Relaxed structures: In2STe2

One point defect at a time was put into In2STe2: S vacancy; In vacancy; S-on-Te antisite. The perfect cell has 35 atoms. Its lattice was held, and the atoms relaxed.

In2STe2 (Cm), relaxed in HSE06:
{"group": "Cm", "cell": {"a": 7.551, "b": 12.749, "c": 4.397, "beta": 125.62}, "sites": [["In", "4b", 0.4989, 0.348, 0.9989], ["S", "2a", 0.2333, 0, 0.2334], ["Te", "4b", 0.2049, 0.3493, 0.2048]]}

In2STe2 (Cm), relaxed in PBEsol:
{"group": "Cm", "cell": {"a": 7.287, "b": 12.596, "c": 4.351, "beta": 126.66}, "sites": [["In", "4b", 0.0018, 0.1509, 0.0017], ["S", "2a", 0.2588, 0, 0.2593], ["Te", "4b", 0.1892, 0.3561, 0.1891]]}

A neutral S vacancy in In2STe2 (Cm), 35-atom cell, relaxed in HSE06:
34
Lattice="8.7941 0 6.1382 -2.1985 -6.3747 9.2073 2.1985 -6.3747 -9.2073" pbc="T T T"
S 6.723 -6.375 -4.488
S 2.093 -6.375 -4.402
In 2.168 -8.347 -3.011
In 2.168 -4.402 -3.011
Te 4.394 -8.3 -1.25
Te 4.394 -4.45 -1.25
Te 8.781 -8.266 -1.246
Te 8.781 -4.484 -1.246
In 0.005 -11.281 -0.002
In 4.379 -10.817 0.017
In 4.379 -1.932 0.017
In 0.005 -1.468 -0.002
S 2.211 -6.375 1.597
S 6.737 -6.375 1.746
Te 2.211 -10.857 1.84
Te 6.618 -10.825 1.761
Te 2.211 -1.893 1.84
Te 6.618 -1.924 1.761
In 2.193 -8.315 3.031
In 2.193 -4.434 3.031
In 6.617 -8.35 3.127
In 6.617 -4.399 3.127
Te 0.002 -8.297 4.846
Te 0.002 -4.452 4.846
Te 8.791 -8.666 4.939
Te 4.378 -8.305 4.868
Te 4.378 -4.444 4.868
Te 8.791 -4.083 4.939
In 4.398 -10.808 6.156
In 4.398 -1.941 6.156
S 6.594 -6.375 7.723
S 2.024 -6.375 7.777
In 6.624 -8.321 9.151
In 6.624 -4.428 9.151

A neutral S vacancy in In2STe2 (Cm), 35-atom cell, relaxed in PBEsol:
34
Lattice="8.7025 0 5.8452 -2.1756 -6.2982 8.7677 2.1756 -6.2982 -8.7677" pbc="T T T"
S 2.109 -6.298 -4.353
S 6.649 -6.298 -4.422
In 2.15 -8.219 -2.877
In 2.15 -4.378 -2.877
Te 4.358 -8.115 -1.09
Te 8.71 -8.089 -1.119
Te 4.358 -4.481 -1.09
Te 8.71 -4.508 -1.119
In 4.331 -10.701 0.017
In 4.331 -1.896 0.017
S 2.132 -6.298 1.373
S 6.643 -6.298 1.493
Te 2.161 -10.804 1.833
Te 6.563 -10.776 1.773
Te 2.161 -1.793 1.833
Te 6.563 -1.821 1.773
In 2.158 -8.203 2.868
In 2.158 -4.394 2.868
In 6.55 -8.22 2.959
In 6.55 -4.376 2.959
Te -0.008 -8.117 4.717
Te 4.324 -8.119 4.717
Te -0.008 -4.48 4.717
Te 4.324 -4.478 4.717
Te 8.699 -8.423 4.809
Te 8.699 -4.173 4.809
In 8.709 -11.133 5.752
In 4.354 -10.693 5.845
In 4.354 -1.904 5.845
In 8.709 -1.464 5.752
S 6.545 -6.298 7.201
S 2.036 -6.298 7.275
In 6.558 -8.211 8.689
In 6.558 -4.385 8.689

A neutral S vacancy in In2STe2 (Cm), 35-atom cell, relaxed in r2SCAN:
34
Lattice="8.7902 0 6.0543 -2.1975 -6.3953 9.0814 2.1975 -6.3953 -9.0814" pbc="T T T"
S 6.718 -6.395 -4.468
S 2.115 -6.395 -4.394
In 2.168 -8.359 -2.976
In 2.168 -4.432 -2.976
Te 4.394 -8.311 -1.199
Te 8.786 -8.28 -1.209
Te 4.394 -4.48 -1.199
Te 8.786 -4.511 -1.209
In 4.378 -10.86 0.018
In 4.378 -1.93 0.018
S 2.188 -6.395 1.532
S 6.71 -6.395 1.668
Te 2.199 -10.904 1.84
Te 6.622 -10.874 1.77
Te 2.199 -1.887 1.84
Te 6.622 -1.917 1.77
In 2.187 -8.333 2.982
In 2.187 -4.457 2.982
In 6.616 -8.361 3.076
In 6.616 -4.429 3.076
Te -0.002 -8.309 4.814
Te 4.373 -8.316 4.827
Te -0.002 -4.481 4.814
Te 4.373 -4.475 4.827
Te 8.788 -8.643 4.906
Te 8.788 -4.147 4.906
In 8.796 -11.314 6.017
In 8.796 -1.477 6.017
In 4.395 -10.852 6.066
In 4.395 -1.939 6.066
S 2.04 -6.395 7.636
S 6.595 -6.395 7.572
In 6.623 -8.341 9.015
In 6.623 -4.45 9.015

A neutral In vacancy in In2STe2 (Cm), 35-atom cell, spin-polarized, relaxed in HSE06 (doubtful: the cell, or its vacuum, may be too small for this result):
34
Lattice="8.7941 0 6.1382 -2.1985 -6.3747 9.2073 2.1985 -6.3747 -9.2073" pbc="T T T"
S 6.269 -6.421 -4.685
S 2.138 -6.487 -4.421
In 2.17 -4.439 -3.112
In 2.218 -8.29 -2.832
Te 8.822 -8.172 -1.505
Te 8.77 -5.017 -1.409
Te 4.384 -4.481 -1.332
Te 4.511 -8.315 -1.158
In 0.138 -1.944 -0.184
In 4.581 -2.019 0.028
In 4.429 -10.859 0.061
Te 6.936 -2.059 1.596
S 6.573 -6.452 1.685
S 2.061 -6.438 1.672
Te 2.253 -1.959 1.73
Te 2.165 -10.873 1.773
Te 6.446 -10.902 2.14
In 2.193 -4.447 3.022
In 6.656 -4.426 3.023
In 2.034 -8.39 3.114
In 6.506 -8.279 3.244
Te -0.34 -8.442 4.656
Te 4.411 -4.468 4.794
Te 8.814 -4.522 4.878
Te 4.259 -8.362 4.962
Te 8.731 -8.365 5.022
Te 0.202 -4.485 5.138
In 4.312 -1.93 5.989
In 4.402 -10.963 6.073
In 8.741 -10.979 6.091
S 6.586 -4.392 7.573
S 2.417 -6.408 7.834
In 6.601 -4.425 9.932
S 6.902 -6.405 13.715

A neutral In vacancy in In2STe2 (Cm), 35-atom cell, spin-polarized, relaxed in PBEsol (doubtful: the cell, or its vacuum, may be too small for this result):
34
Lattice="8.7025 0 5.8452 -2.1756 -6.2982 8.7677 2.1756 -6.2982 -8.7677" pbc="T T T"
S 6.251 -6.309 -4.541
S 2.171 -6.438 -4.392
In 2.141 -4.366 -3.075
In 6.534 -4.511 -2.915
In 2.206 -8.21 -2.746
Te 8.729 -8.024 -1.309
Te 4.272 -4.501 -1.194
Te 8.684 -4.969 -1.142
Te 4.445 -8.119 -0.996
In 0.089 -1.912 -0.195
In 4.439 -1.948 0.01
In 4.41 -10.743 0.061
S 6.517 -6.397 1.444
S 2.167 -6.336 1.424
Te 6.837 -1.997 1.414
Te 2.164 -1.813 1.748
Te 2.167 -10.808 1.794
Te 6.36 -10.936 2.172
In 6.546 -4.363 2.812
In 2.144 -4.396 2.876
In 2.084 -8.22 2.973
In 6.474 -8.216 3.037
Te -0.334 -8.268 4.327
Te 4.359 -4.481 4.648
Te 8.72 -4.522 4.65
Te 4.285 -8.167 4.829
Te 8.657 -8.175 4.86
Te 0.229 -4.589 5.033
In 4.276 -1.893 5.729
In 8.645 -10.823 5.848
S 6.548 -4.384 7.149
S 2.319 -6.308 7.289
In 6.539 -4.507 9.505
S 6.745 -6.289 12.957

A neutral In vacancy in In2STe2 (Cm), 35-atom cell, spin-polarized, relaxed in r2SCAN (doubtful: the cell, or its vacuum, may be too small for this result):
34
Lattice="8.7902 0 6.0543 -2.1975 -6.3953 9.0814 2.1975 -6.3953 -9.0814" pbc="T T T"
S 6.295 -6.46 -4.642
S 2.152 -6.514 -4.416
In 6.603 -4.617 -3.084
In 2.173 -4.445 -3.12
In 2.22 -8.303 -2.797
Te 8.818 -8.197 -1.433
Te 8.77 -5.054 -1.329
Te 4.365 -4.508 -1.298
Te 4.507 -8.324 -1.102
In 0.114 -1.957 -0.19
In 4.543 -2.008 0.008
In 4.429 -10.903 0.054
S 2.115 -6.452 1.595
S 6.58 -6.467 1.61
Te 6.902 -2.035 1.56
Te 2.227 -1.94 1.728
Te 2.17 -10.915 1.784
Te 6.431 -10.95 2.153
In 2.181 -4.462 2.964
In 6.637 -4.431 2.95
In 2.07 -8.389 3.066
In 6.512 -8.291 3.187
Te -0.311 -8.434 4.577
Te 4.4 -4.504 4.742
Te 8.813 -4.544 4.793
Te 4.284 -8.378 4.939
Te 8.726 -8.377 4.989
Te 0.217 -4.511 5.11
In 4.315 -1.952 5.922
In 8.739 -11.017 6.017
S 6.587 -4.45 7.469
S 2.377 -6.421 7.672
In 6.601 -4.477 9.828
S 6.86 -6.426 13.498

A neutral S-on-Te antisite in In2STe2 (Cm), 35-atom cell, relaxed in HSE06:
35
Lattice="8.7941 0 6.1382 -2.1985 -6.3747 9.2073 2.1985 -6.3747 -9.2073" pbc="T T T"
S 2.196 -6.414 -4.49
S 6.702 -6.329 -4.416
In 2.186 -8.355 -3.055
In 2.238 -4.47 -3.063
Te 4.458 -4.46 -1.263
Te 4.38 -8.315 -1.249
Te 8.8 -8.31 -1.187
In 4.346 -10.832 0.012
In 4.388 -1.956 0.013
S 6.616 -6.374 1.63
S 2.23 -6.371 1.655
Te 6.656 -1.98 1.723
Te 6.559 -10.851 1.811
Te 2.134 -10.828 1.823
Te 2.208 -1.923 1.833
In 2.209 -8.317 3.084
In 6.59 -8.321 3.054
In 2.2 -4.439 3.103
In 6.625 -4.448 3.083
Te -0.052 -8.371 4.799
Te 4.41 -8.272 4.879
Te 8.772 -8.281 4.875
Te -0.011 -4.498 4.894
Te 4.421 -4.415 4.886
Te 8.828 -4.422 4.889
In 4.515 -10.753 6.209
In 8.678 -10.753 6.22
In 4.424 -1.917 6.198
In 8.778 -1.916 6.19
S 6.593 -10.548 7.69
S 6.601 -6.406 7.742
S 2.154 -6.395 7.779
In 6.598 -8.432 9.069
In 6.578 -4.491 9.221
S 6.475 -6.323 14.002

A neutral S-on-Te antisite in In2STe2 (Cm), 35-atom cell, relaxed in PBEsol:
35
Lattice="8.7025 0 5.8452 -2.1756 -6.2982 8.7677 2.1756 -6.2982 -8.7677" pbc="T T T"
S 2.159 -6.338 -4.423
S 6.634 -6.254 -4.361
In 2.161 -8.243 -2.927
In 2.217 -4.436 -2.926
Te 4.333 -8.136 -1.1
Te 4.416 -4.505 -1.107
Te 8.707 -8.104 -1.036
In 4.298 -10.724 -0.01
In 4.341 -1.926 -0.003
S 2.206 -6.292 1.427
S 6.557 -6.298 1.406
Te 6.587 -1.87 1.733
Te 2.111 -10.787 1.831
Te 6.491 -10.807 1.81
Te 2.189 -1.812 1.842
In 2.188 -8.202 2.917
In 6.519 -8.21 2.889
In 2.173 -4.399 2.941
In 6.558 -4.414 2.926
Te -0.05 -8.185 4.663
Te 4.362 -8.08 4.736
Te 8.68 -8.091 4.73
Te -0.018 -4.531 4.75
Te 4.372 -4.45 4.748
Te 8.738 -4.452 4.757
In 4.46 -10.64 5.89
In 8.593 -10.639 5.904
In 4.378 -1.877 5.883
In 8.688 -1.872 5.882
S 6.536 -6.323 7.231
S 2.133 -6.329 7.256
S 6.522 -10.519 7.399
In 6.531 -8.316 8.625
In 6.508 -4.431 8.758
S 6.42 -6.245 13.181

A neutral S-on-Te antisite in In2STe2 (Cm), 35-atom cell, relaxed in r2SCAN:
35
Lattice="8.7902 0 6.0543 -2.1975 -6.3953 9.0814 2.1975 -6.3953 -9.0814" pbc="T T T"
S 2.185 -6.429 -4.473
S 6.698 -6.348 -4.402
In 2.182 -8.371 -3.024
In 2.239 -4.493 -3.023
Te 4.376 -8.328 -1.207
Te 4.459 -4.495 -1.213
Te 8.795 -8.309 -1.143
In 4.339 -10.878 0
In 4.388 -1.956 0.006
S 2.229 -6.393 1.59
S 6.619 -6.391 1.564
Te 6.654 -1.968 1.731
Te 2.131 -10.881 1.829
Te 6.555 -10.9 1.809
Te 2.212 -1.913 1.841
In 2.208 -8.336 3.035
In 6.586 -8.338 3.001
In 6.625 -4.471 3.038
In 2.199 -4.463 3.053
Te -0.051 -8.38 4.766
Te 4.408 -8.282 4.841
Te 8.767 -8.293 4.836
Te -0.015 -4.527 4.853
Te 8.826 -4.452 4.859
Te 4.419 -4.446 4.852
In 4.513 -10.798 6.118
In 8.672 -10.8 6.127
In 4.422 -1.912 6.103
In 8.777 -1.911 6.1
S 6.589 -10.613 7.615
S 2.153 -6.42 7.626
S 6.6 -6.429 7.595
In 6.597 -8.454 8.94
In 6.574 -4.507 9.08
S 6.482 -6.345 13.765
